Relaxed structures: Pbcn CaB2O4(001) on R-3c Al2O3(0001)

2 cells of CaB2O4(001) on 5 of Al2O3(0001), with [010] along [10-10]; the film is strained by +2.2% and −3.8% in the plane and −0.4% along its normal. The learned potential PET-MAD placed the film on the substrate, for up to three pairs of terminations. DFT then relaxed up to 6 Å on each side of the interface, with the rest of the substrate held and the rest of the film rigid, and the same atoms of each slab alone.

The interface (80 Al, 48 B, 24 Ca and 216 O atoms), relaxed in r2SCAN+rVV10:
368
Lattice="0 8.2256 0 -11.8726 -4.1128 0 0 0 48" pbc="T T F"
Al -7.123 -1.37 6.884
Al -9.498 2.742 6.884
Al -4.748 2.742 6.884
Al 0.001 2.742 6.884
Al -2.374 6.855 6.884
O -11.069 -2.845 7.077
O -8.802 -1.332 7.076
O -4.053 -1.332 7.076
O -10.998 0.062 7.077
O -6.249 0.062 7.077
O -1.5 0.062 7.077
O -8.694 1.268 7.077
O -3.945 1.268 7.077
O -11.176 2.781 7.076
O -6.427 2.781 7.076
O -1.678 2.781 7.076
O -8.623 4.175 7.077
O -3.874 4.175 7.077
O -6.32 5.381 7.077
O -1.571 5.381 7.077
Al -9.498 -2.743 7.959
Al -7.123 1.37 7.959
Al -2.374 1.37 7.959
Al -4.749 5.483 7.959
Al 0 5.483 7.959
Al -9.498 0 8.223
Al -4.749 0 8.223
Al 0 0 8.223
Al -7.123 4.112 8.223
Al -2.374 4.112 8.223
O -8.02 -2.742 9.224
O -10.239 -1.463 9.223
O -5.489 -1.463 9.223
O -7.861 0.089 9.223
O -3.112 0.089 9.223
O -10.395 1.371 9.224
O -5.646 1.371 9.224
O -0.896 1.371 9.224
O -7.864 2.649 9.223
O -3.115 2.649 9.223
O -10.235 4.202 9.223
O -5.486 4.202 9.223
O -0.737 4.202 9.223
O -3.271 5.484 9.224
O -0.74 6.762 9.223
Al -7.123 -1.372 10.098
Al -9.498 2.741 10.098
Al -4.749 2.741 10.098
Al 0 2.741 10.098
Al -2.374 6.854 10.098
Al -9.498 -2.742 10.555
Al -7.124 1.371 10.555
Al -2.375 1.371 10.555
Al -4.749 5.484 10.555
Al 0 5.484 10.555
O -11.145 -2.631 11.401
O -8.578 -1.371 11.401
O -11.145 -0.111 11.401
O -6.396 -0.111 11.401
O -1.647 -0.111 11.401
O -8.771 1.482 11.401
O -4.022 1.482 11.401
O -10.953 2.742 11.401
O -6.203 2.742 11.401
O -1.454 2.742 11.401
O -8.771 4.001 11.401
O -4.022 4.001 11.401
O -6.396 5.595 11.401
O -1.647 5.595 11.401
O -3.829 6.855 11.401
Al -9.498 0 12.239
Al -4.749 0 12.239
Al 0 0 12.239
Al -7.124 4.113 12.239
Al -2.374 4.113 12.239
Al -7.124 -1.371 12.721
Al -9.498 2.742 12.721
Al -4.749 2.742 12.721
Al 0 2.742 12.721
Al -2.374 6.855 12.721
O -10.225 -1.259 13.559
O -5.476 -1.259 13.559
O -8.044 0 13.559
O -3.295 0 13.559
O -10.225 1.26 13.559
O -5.476 1.26 13.559
O -0.727 1.259 13.559
O -7.851 2.853 13.559
O -3.102 2.853 13.559
O -10.418 4.113 13.559
O -5.669 4.113 13.559
O -0.92 4.113 13.559
O -7.851 5.372 13.559
O -3.102 5.372 13.559
O -0.727 6.966 13.559
Al -9.498 -2.742 14.397
Al -7.124 1.371 14.397
Al -2.374 1.371 14.397
Al -4.749 5.484 14.397
Al 0 5.484 14.397
Al -9.498 0 14.88
Al -4.749 0 14.88
Al 0 0 14.88
Al -7.124 4.113 14.88
Al -2.374 4.113 14.88
O -10.953 -2.742 15.718
O -8.771 -1.482 15.718
O -11.145 0.111 15.718
O -6.396 0.111 15.718
O -1.647 0.111 15.718
O -8.578 1.371 15.718
O -3.829 1.371 15.718
O -11.145 2.631 15.718
O -6.396 2.63 15.718
O -1.647 2.631 15.718
O -8.771 4.224 15.718
O -4.022 4.224 15.718
O -6.203 5.484 15.718
O -1.454 5.484 15.718
O -4.022 6.743 15.718
Al -7.124 -1.371 16.556
Al -9.498 2.742 16.556
Al -4.749 2.742 16.556
Al 0 2.742 16.556
Al -2.374 6.855 16.556
Al -9.498 -2.742 17.039
Al -7.124 1.371 17.039
Al -2.374 1.371 17.039
Al -4.749 5.484 17.039
Al 0 5.484 17.039
O -7.851 -2.631 17.877
O -10.418 -1.371 17.877
O -5.669 -1.371 17.877
O -7.851 -0.111 17.877
O -3.102 -0.111 17.877
O -10.225 1.482 17.877
O -5.476 1.482 17.877
O -0.727 1.482 17.877
O -8.044 2.742 17.877
O -3.295 2.742 17.877
O -10.225 4.001 17.877
O -5.476 4.001 17.877
O -0.727 4.001 17.877
O -3.102 5.595 17.877
O -0.92 6.855 17.877
Al -9.515 0.026 18.724
Al 0 -0.001 18.704
Al -7.132 4.087 18.737
Al -2.381 4.119 18.713
Al -4.715 -0.007 18.771
Al -7.114 -1.363 19.081
Al -9.498 2.745 19.202
Al -4.746 2.729 19.221
Al -0.017 2.738 19.183
Al -2.369 6.853 19.203
O -11.13 -2.83 20.009
O -10.941 -0.004 20.023
O -1.487 0.017 20.047
O -8.745 1.272 20.048
O -11.145 2.835 19.997
O -3.861 4.101 20.047
O -1.643 5.37 20.005
O -8.639 -1.301 20.132
O -4.007 -1.268 20.069
O -6.279 -0.056 20.14
O -4.01 1.248 20.116
O -6.405 2.847 20.061
O -1.663 2.807 20.061
O -8.578 4.122 20.06
O -6.425 5.485 20.144
Al -9.525 -2.752 21.043
Al -11.87 1.382 20.988
Al -2.362 1.339 21.126
Al -7.111 1.399 21.122
Al -4.73 5.476 21.101
Al -0.015 0.005 21.263
Al -9.483 0.052 21.346
Al -2.397 4.076 21.28
Al -4.675 -0.016 21.449
Al -7.152 4.092 21.379
Al -7.107 -1.363 21.667
O -10.19 -1.403 22.115
O -10.323 4.227 22.111
O -0.816 4.24 22.106
O -0.674 6.806 22.104
O -5.462 -1.421 22.209
O -7.9 0.091 22.232
O -10.365 1.344 22.194
O -5.577 1.336 22.249
O -0.843 1.322 22.194
O -5.57 4.197 22.186
O -3.265 5.357 22.176
O -7.851 2.689 22.275
O -3.075 2.696 22.322
O -7.989 5.457 22.279
Al -11.862 -1.327 22.418
O -3.101 -0.015 22.378
Al -9.544 2.8 22.625
Al -2.291 6.669 22.638
Al -4.769 2.786 22.696
O -11.789 -1.021 24.255
O -1.824 6.002 24.33
O -9.605 3.17 24.401
B -10.81 -0.033 24.629
O -4.963 3.048 24.625
B -0.489 6.163 24.557
Ca -8.378 -2.317 24.744
B -10.722 3.862 24.675
O -0.118 7.472 24.739
O -9.557 -0.316 24.8
O -10.688 -2.993 24.885
O -11.436 1.143 24.939
B -0.014 1.822 24.888
Ca -8.128 1.433 25.043
Ca -2.298 3.659 25.109
O -5.722 5.266 25.115
B -6.021 3.928 25.171
O -1.198 1.572 25.341
Ca -2.444 -0.191 25.439
O -5.811 1.059 25.502
B -4.74 1.904 25.491
O -7.131 3.485 25.705
O -4.703 -0.985 25.835
B -5.912 -0.3 25.807
B -4.635 5.831 25.757
O -7.138 -0.746 26.008
O -3.6 1.786 26.12
O -3.591 5.201 26.26
O -9.232 1.692 27.13
O -9.234 -2.489 27.215
O -1.177 3.747 27.222
B -10.453 1.266 27.436
O -1.287 7.77 27.384
B -10.473 -2.868 27.502
B -11.824 -0.785 27.528
B -0.015 7.394 27.546
O -10.628 -0.101 27.62
O -10.708 3.996 27.599
O -11.643 1.934 27.694
O -11.63 -2.14 27.763
Ca -8.222 -0.603 28.128
Ca -8.188 3.59 28.068
Ca -2.265 1.589 28.202
Ca -2.313 5.596 28.212
O -5.711 3.967 28.608
O -5.768 -0.16 28.75
B -5.948 1.209 28.915
O -4.751 1.893 28.886
B -4.554 3.257 28.884
B -5.915 5.307 28.915
B -4.572 -0.834 28.967
O -4.732 6.017 28.979
O -3.336 -0.376 29.107
O -7.19 1.65 29.065
O -3.309 3.673 29.105
O -7.167 5.706 29.098
O -9.24 -0.572 30.253
O -1.227 1.475 30.253
O -9.24 3.541 30.253
O -1.227 5.588 30.253
B -11.859 -2.21 30.441
B -10.482 -0.15 30.448
B -11.859 1.903 30.441
B -10.482 3.963 30.448
O -10.673 -2.899 30.584
O -11.673 -0.846 30.566
O -10.673 1.213 30.584
O -11.673 3.267 30.566
Ca -8.199 -2.497 31.201
Ca -2.265 -0.435 31.198
Ca -8.2 1.616 31.201
Ca -2.265 3.678 31.198
O -4.738 -0.842 31.81
O -5.736 1.214 31.828
O -4.738 3.271 31.81
O -5.736 5.327 31.828
B -5.924 -0.153 31.949
B -4.545 1.909 31.948
B -5.924 3.96 31.949
B -4.545 6.022 31.948
O -3.304 1.488 32.147
O -3.304 5.601 32.147
O -7.161 -0.588 32.151
O -7.161 3.525 32.151
O -9.242 -2.48 33.292
O -9.242 1.633 33.292
O -1.227 3.681 33.292
O -1.227 7.793 33.292
B -10.483 -2.897 33.491
B -11.856 -0.848 33.494
B -10.483 1.216 33.491
B -11.856 3.265 33.494
O -11.673 -2.212 33.623
O -10.666 -0.149 33.614
O -11.673 1.9 33.623
O -10.666 3.964 33.614
Ca -8.204 -0.566 34.243
Ca -2.267 1.495 34.24
Ca -8.204 3.547 34.243
Ca -2.267 5.608 34.24
O -5.736 -0.161 34.859
O -4.731 1.902 34.873
O -5.736 3.951 34.859
O -4.731 6.015 34.873
B -4.546 -0.845 34.997
B -5.922 1.203 34.99
B -4.546 3.267 34.997
B -5.922 5.316 34.99
O -3.305 -0.418 35.185
O -7.164 1.619 35.188
O -3.305 3.694 35.185
O -7.164 5.732 35.188
O -9.24 -0.572 36.335
O -1.227 1.475 36.336
O -9.24 3.541 36.335
O -1.227 5.588 36.336
B -11.857 -2.202 36.49
B -10.486 -0.144 36.489
B -11.857 1.91 36.49
B -10.486 3.969 36.489
O -10.667 -2.892 36.599
O -11.675 -0.836 36.586
O -10.667 1.221 36.599
O -11.675 3.277 36.586
Ca -8.232 -2.509 37.285
Ca -2.238 -0.452 37.282
Ca -8.232 1.604 37.285
Ca -2.238 3.661 37.282
O -4.733 -0.844 37.875
O -5.738 1.213 37.89
O -4.733 3.269 37.875
O -5.738 5.326 37.89
B -5.919 -0.152 38.013
B -4.55 1.905 38.01
B -5.919 3.961 38.013
B -4.55 6.018 38.01
O -7.163 -0.579 38.207
O -3.308 1.478 38.205
O -7.163 3.534 38.207
O -3.308 5.591 38.205
O -9.339 -2.47 39.337
O -9.339 1.643 39.337
O -1.126 3.701 39.332
O -1.126 7.814 39.332
B -10.514 -2.91 39.757
B -11.825 -0.853 39.756
B -10.514 1.202 39.757
B -11.825 3.26 39.756
O -11.686 -2.211 40.018
O -10.654 -0.154 40.026
O -11.686 1.902 40.018
O -10.654 3.959 40.026
Ca -8.104 -0.615 40.284
Ca -2.362 1.44 40.279
Ca -8.104 3.497 40.284
Ca -2.362 5.553 40.279
B -4.524 -0.939 41.048
O -5.731 -0.255 41.009
O -4.734 1.802 41.005
B -4.524 3.174 41.048
O -5.731 3.858 41.009
O -4.734 5.915 41.005
O -3.266 -0.531 41.051
B -5.94 1.118 41.051
O -7.199 1.525 41.056
O -3.266 3.582 41.051
B -5.94 5.231 41.051
O -7.199 5.638 41.056

The strained slab of Pbcn CaB2O4(001) alone (48 B, 24 Ca and 96 O atoms), relaxed in r2SCAN+rVV10:
168
Lattice="0 8.2256 0 -11.8726 -4.1128 0 0 0 30.24" pbc="T T F"
B -11.871 -2.138 6.804
O -11.664 -0.764 6.826
O -9.2 -0.492 6.771
B -10.456 -0.081 6.796
O -1.254 1.565 6.786
B -11.871 1.975 6.795
O -11.664 3.349 6.815
O -9.2 3.622 6.77
B -10.457 4.032 6.796
O -1.254 5.676 6.779
O -10.665 -2.822 6.878
O -10.665 1.292 6.867
Ca -8.296 -2.458 7.554
Ca -2.159 -0.404 7.551
Ca -8.296 1.655 7.552
Ca -2.158 3.711 7.552
O -4.71 -0.876 7.802
O -5.744 1.181 7.805
O -4.707 3.237 7.818
O -5.745 5.293 7.818
B -5.883 -0.178 8.073
B -4.571 1.877 8.081
B -5.882 3.934 8.085
B -4.571 5.992 8.08
O -7.053 -0.62 8.505
O -3.402 1.43 8.512
O -7.054 3.488 8.509
O -3.4 5.551 8.51
O -9.23 -2.485 9.632
O -9.23 1.627 9.63
O -1.211 3.682 9.623
O -1.21 7.795 9.621
B -10.472 -2.914 9.833
B -11.843 -0.858 9.833
B -10.472 1.199 9.833
B -11.842 3.255 9.831
O -11.661 -2.222 9.972
O -10.653 -0.166 9.959
O -11.661 1.89 9.97
O -10.653 3.946 9.957
Ca -8.158 -0.562 10.567
Ca -2.284 1.493 10.564
Ca -8.159 3.55 10.568
Ca -2.284 5.606 10.565
O -5.726 -0.182 11.243
O -5.726 3.931 11.243
O -4.714 1.874 11.259
O -4.714 5.987 11.256
B -4.533 -0.871 11.353
B -5.908 1.185 11.355
B -4.533 3.242 11.354
B -5.908 5.298 11.354
O -3.286 -0.441 11.504
O -7.154 1.614 11.51
O -3.286 3.672 11.504
O -7.154 5.728 11.51
O -9.23 -0.577 12.655
O -1.217 1.47 12.655
O -9.23 3.535 12.655
O -1.217 5.583 12.655
B -11.849 -2.216 12.843
B -10.472 -0.155 12.85
B -11.849 1.897 12.843
B -10.472 3.958 12.85
O -10.663 -2.905 12.986
O -11.663 -0.851 12.968
O -10.663 1.208 12.986
O -11.663 3.261 12.968
Ca -8.189 -2.502 13.603
Ca -2.254 -0.44 13.6
Ca -8.189 1.611 13.603
Ca -2.254 3.673 13.6
O -4.728 -0.847 14.211
O -5.726 1.209 14.23
O -4.728 3.266 14.211
O -5.726 5.322 14.23
B -4.534 1.903 14.35
B -4.534 6.016 14.35
B -5.914 -0.158 14.351
B -5.914 3.955 14.351
O -3.293 1.483 14.549
O -3.293 5.596 14.549
O -7.151 -0.594 14.553
O -7.151 3.519 14.553
O -9.231 -2.485 15.693
O -9.231 1.628 15.693
O -1.217 3.675 15.694
O -1.217 7.788 15.694
B -10.473 -2.902 15.892
B -11.846 -0.853 15.895
B -10.473 1.21 15.892
B -11.846 3.26 15.895
O -11.663 -2.218 16.025
O -10.656 -0.154 16.015
O -11.663 1.895 16.025
O -10.656 3.959 16.015
Ca -8.194 -0.571 16.644
Ca -2.257 1.49 16.642
Ca -8.194 3.542 16.644
Ca -2.257 5.603 16.642
O -5.725 -0.167 17.261
O -4.721 1.897 17.274
O -5.725 3.946 17.261
O -4.721 6.01 17.274
B -4.536 -0.851 17.399
B -5.911 1.198 17.392
B -4.536 3.262 17.399
B -5.911 5.311 17.392
O -3.295 -0.424 17.587
O -7.154 1.614 17.59
O -3.295 3.689 17.587
O -7.154 5.727 17.59
O -9.23 -0.577 18.737
O -1.217 1.47 18.737
O -9.23 3.535 18.737
O -1.217 5.583 18.737
B -11.846 -2.208 18.892
B -10.476 -0.149 18.891
B -11.846 1.905 18.892
B -10.476 3.963 18.891
O -10.656 -2.897 19
O -11.665 -0.841 18.988
O -10.656 1.216 19
O -11.665 3.272 18.988
Ca -8.221 -2.514 19.687
Ca -2.228 -0.458 19.683
Ca -8.221 1.599 19.687
Ca -2.228 3.655 19.683
O -4.723 -0.849 20.276
O -5.728 1.208 20.292
O -4.723 3.263 20.276
O -5.728 5.32 20.292
B -5.909 -0.157 20.414
B -4.54 1.9 20.412
B -5.909 3.956 20.414
B -4.54 6.013 20.412
O -7.152 -0.584 20.608
O -3.298 1.473 20.607
O -7.152 3.528 20.608
O -3.298 5.586 20.607
O -9.329 -2.475 21.738
O -9.329 1.638 21.738
O -1.116 3.696 21.734
O -1.116 7.808 21.734
B -10.504 -2.916 22.159
B -11.815 -0.859 22.157
B -10.504 1.197 22.159
B -11.815 3.254 22.157
O -11.676 -2.216 22.42
O -10.643 -0.159 22.428
O -11.676 1.897 22.42
O -10.643 3.954 22.428
Ca -8.094 -0.621 22.686
Ca -2.351 1.435 22.681
Ca -8.094 3.492 22.686
Ca -2.351 5.548 22.681
O -5.72 -0.26 23.41
O -4.724 1.797 23.406
O -5.72 3.853 23.41
O -4.724 5.91 23.406
B -4.514 -0.944 23.45
O -3.256 -0.536 23.453
B -5.93 1.113 23.453
O -7.188 1.52 23.458
B -4.514 3.169 23.45
O -3.256 3.576 23.453
B -5.93 5.225 23.453
O -7.188 5.632 23.458
